Relaxed surfaces of Ge2Y7Li3S8 (P1)

Miller indices refer to the conventional cell with roughly a = 6.8 Å, b = 6.8 Å, c = 11.1 Å, alpha = 65.9°, beta = 65.9°, gamma = 80.4°. A slab's termination, or an adsorbate's site, needn't be the most stable one. Unless it was free, the lattice is the bulk crystal's, which may come from another functional.

A (114) slab (8 Ge, 12 Li, 32 S and 28 Y atoms), relaxed in r2SCAN with the first 40 atoms held:
80
Lattice="8.8062 0 0 0.0155 17.7942 0 0 0 23.9801" pbc="T T F"
Li 5.152 7.045 10.471
Y 3.555 10.672 10.546
Y 0.046 0.023 10.634
Y 3.608 1.838 10.647
S 0.921 2.675 10.568
Li 6.997 3.524 10.577
Ge 4.494 4.449 10.604
Y 1.865 5.314 10.599
S 8.018 6.208 10.606
Y 0.021 8.888 10.591
S 6.173 9.817 10.557
Y 7.061 12.46 10.604
Ge 4.39 13.324 10.623
Li 1.841 14.087 10.593
S 7.96 15.106 10.591
Y 5.254 15.998 10.622
S 2.72 16.984 10.552
S 6.168 0.827 10.655
S 2.694 8.02 10.66
S 0.898 11.543 10.687
Li 0.753 2.592 13.293
Y 6.272 0.862 13.421
S 3.618 1.756 13.427
Y 4.427 4.436 13.412
S 1.774 5.364 13.379
Y 7.961 6.219 13.367
Y 2.661 8.008 13.425
Ge 8.796 8.872 13.444
Li 6.247 9.634 13.415
S 3.561 10.654 13.412
Y 0.854 11.545 13.443
S 7.126 12.531 13.373
S 5.343 16.017 13.389
Li 2.613 16.866 13.398
Ge 0.11 17.79 13.425
S 7.101 3.568 13.481
S 5.305 7.09 13.509
Y 4.468 13.365 13.455
S 1.784 14.168 13.476
Y 8.03 15.179 13.468
S 7.092 3.647 7.677
S 5.32 7.074 7.731
S 1.785 14.297 7.675
Ge 8.802 17.767 7.717
S 3.528 1.798 7.815
S 1.781 5.204 7.815
Ge 0.037 8.87 7.755
S 3.617 10.669 7.845
S 6.988 12.495 7.803
S 5.263 15.882 7.834
Y 0.821 2.631 7.896
Y 4.488 4.477 7.909
Y 7.962 6.282 7.921
Y 6.234 9.681 7.865
Y 4.327 13.292 7.905
Y 8.007 15.109 7.883
Y 2.643 16.919 7.873
Li 2.61 8.127 8.049
Li 6.378 1.17 8.075
Li 0.915 11.351 8.05
Li 1.808 4.887 15.979
Li 7.062 12.728 15.992
Li 5.003 15.957 15.953
Y 3.487 1.741 16.1
Y 3.714 10.737 16.148
S 6.186 0.895 16.193
Y 7.065 3.546 16.158
S 7.942 6.207 16.181
Y 5.247 7.039 16.187
S 2.695 8.136 16.205
Y 8.794 8.895 16.155
S 0.971 11.506 16.219
Y 1.909 14.235 16.168
S 8.117 15.113 16.178
Y 0.05 17.735 16.151
Ge 4.502 13.341 16.279
S 0.846 2.545 16.404
Ge 4.41 4.367 16.355
S 2.638 16.921 16.391
S 6.191 9.57 16.476

A (010) slab (4 Ge, 6 Li, 16 S and 14 Y atoms), relaxed in r2SCAN with the first 16 atoms held:
40
Lattice="6.8661 0 0 2.2369 10.2922 0 0 0 26.6046" pbc="T T F"
Y 1.178 3.661 11.444
Y 5.691 8.679 11.443
S 2.363 1.051 11.453
S 6.88 6.165 11.5
Y 4.661 2.069 12.676
S 3.495 4.577 12.699
Li 2.396 7.267 12.664
S 7.948 9.797 12.665
S 6.925 3.136 13.906
Y 5.756 5.658 14.014
S 4.709 8.22 13.973
Li 1.304 0.563 14.079
Li 2.475 4.316 15.132
S 3.597 1.489 15.199
S 8.06 6.727 15.201
Y 6.992 9.281 15.159
S 1.428 0.363 7.659
S 5.942 5.863 7.768
Y 4.78 8.226 7.888
Li 7.012 3.72 8.081
Y 3.391 1.573 8.989
S 2.348 4.056 9.023
S 6.839 9.382 9.023
Li 7.958 6.56 9.152
Y 4.621 5.167 10.042
Y 2.307 10.276 10.027
Ge 5.793 2.571 10.134
Ge 3.408 7.702 10.198
Ge 0.18 0.021 16.51
Y 3.514 7.686 16.511
Y 5.857 2.62 16.573
Ge 4.66 5.155 16.554
Y 2.479 1.219 17.554
Y 7.019 6.118 17.589
S 1.244 3.623 17.746
S 5.791 8.755 17.664
Li 3.152 4.873 18.602
Y 7.949 9.692 18.787
S 4.62 1.804 19.001
S 2.175 7.237 18.974
